Relaxed surfaces of Mn3Te2Cl4 (Pnnm)

Miller indices refer to the conventional cell with roughly a = 5.8 Å, b = 6.5 Å, c = 11.6 Å. A slab's termination, or an adsorbate's site, needn't be the most stable one. Unless it was free, the lattice is the bulk crystal's, which may come from another functional.

A (101) slab (24 Cl, 18 Mn and 12 Te atoms), relaxed in r2SCAN+rVV10 with the first 18 atoms held:
54
Lattice="6.5321 0 0 0 13.0312 0 0 0 28.859" pbc="T T F"
Cl 2.337 0.431 12.26
Cl 0.929 6.947 12.26
Mn 0 4.741 12.819
Mn 3.266 11.257 12.819
Te 5.786 2.053 13.38
Te 4.012 8.568 13.38
Cl 2.337 3.936 13.962
Cl 0.929 10.452 13.962
Mn 3.266 1.543 14.43
Mn 0 8.059 14.43
Cl 5.603 5.666 14.897
Cl 4.195 12.182 14.897
Te 0.746 1.034 15.479
Te 2.52 7.549 15.479
Mn 3.266 4.861 16.04
Mn 0 11.377 16.04
Cl 4.195 2.656 16.599
Cl 5.603 9.171 16.599
Cl 2.952 2.573 7.231
Cl 0.314 9.089 7.231
Te 6.156 4.508 8.136
Te 3.642 11.024 8.136
Mn 2.934 0.604 8.518
Mn 0.332 7.12 8.518
Cl 0.563 0.018 8.739
Cl 2.703 6.533 8.739
Mn 3.616 4.018 9.217
Mn 6.183 10.534 9.217
Cl 4.365 1.747 10.129
Cl 5.433 8.263 10.129
Te 1.028 3.579 10.335
Te 2.238 10.094 10.335
Mn 0.063 0.85 11.002
Mn 3.204 7.365 11.002
Cl 4.328 5.166 11.477
Cl 5.471 11.681 11.477
Cl 1.062 4.437 17.382
Cl 2.204 10.952 17.382
Mn 6.47 2.237 17.857
Mn 3.328 8.752 17.857
Te 4.294 6.024 18.524
Te 5.504 12.539 18.524
Cl 2.167 1.34 18.73
Cl 1.099 7.855 18.73
Mn 0.35 5.584 19.642
Mn 2.916 12.1 19.642
Cl 5.969 3.069 20.12
Cl 3.829 9.585 20.12
Mn 3.598 2.483 20.341
Mn 6.2 8.998 20.341
Te 2.89 5.094 20.723
Te 0.376 11.61 20.723
Cl 3.58 0.513 21.628
Cl 6.219 7.029 21.628

A (120) slab (32 Cl, 24 Mn and 16 Te atoms, net moment 1.6 μB), relaxed in r2SCAN+rVV10 with the first 21 atoms held:
72
Lattice="11.7224 0 0 0 13.1247 0 0 0 25.9189" pbc="T T F"
Mn 2.173 5.78 11.578
Mn 5.861 5.78 11.578
Mn 9.549 5.78 11.578
Te 5.861 12.983 12.806
Cl 1.948 3.419 12.918
Cl 9.774 3.419 12.918
Te 0 9.631 12.928
Cl 3.913 9.908 12.876
Cl 7.809 9.908 12.876
Mn 0 1.686 12.995
Mn 3.688 1.686 12.995
Mn 8.034 1.686 12.995
Cl 3.913 6.589 13.113
Cl 7.809 6.589 13.113
Te 0 6.865 13.061
Cl 1.948 13.077 13.071
Cl 9.774 13.077 13.071
Te 5.861 3.514 13.183
Mn 2.173 10.717 14.411
Mn 5.861 10.717 14.411
Mn 9.549 10.717 14.411
Te 5.861 3.549 6.868
Cl 1.874 6.499 6.925
Cl 9.848 6.499 6.925
Cl 1.995 3.31 7.179
Cl 9.727 3.31 7.179
Cl 4.014 0.223 7.294
Cl 7.708 0.223 7.294
Mn 0 5.013 7.349
Te 0 0.066 7.396
Te 5.861 6.887 7.367
Mn 3.73 5.071 7.607
Mn 7.992 5.071 7.607
Mn 2.206 1.205 8.466
Mn 9.517 1.205 8.466
Mn 5.861 1.145 8.661
Te 5.861 8.167 9.846
Cl 1.859 11.216 9.82
Cl 9.863 11.216 9.82
Te 0 1.829 10.06
Te 0 4.65 10.088
Cl 3.94 5.009 10.088
Cl 7.783 5.009 10.088
Cl 1.958 7.961 10.164
Cl 9.765 7.961 10.164
Mn 0 9.633 10.176
Cl 3.838 1.724 10.263
Cl 7.884 1.724 10.263
Te 5.861 11.789 10.321
Mn 3.71 9.879 10.471
Mn 8.013 9.879 10.471
Cl 3.833 1.738 15.601
Cl 7.89 1.738 15.601
Te 5.861 4.874 15.606
Mn 3.808 6.845 15.57
Mn 7.914 6.845 15.57
Mn 0 6.768 15.808
Cl 3.95 11.478 15.783
Cl 7.772 11.478 15.783
Te 0 1.383 15.859
Cl 1.873 8.446 15.94
Cl 9.849 8.446 15.94
Te 0 11.769 16.093
Cl 1.935 5.166 16.176
Cl 9.788 5.166 16.176
Te 5.861 8.434 16.261
Mn 5.861 2.555 17.081
Mn 2.158 2.771 17.135
Mn 9.564 2.771 17.135
Cl 4.021 2.91 18.63
Cl 7.701 2.91 18.63
Te 0 2.886 18.75
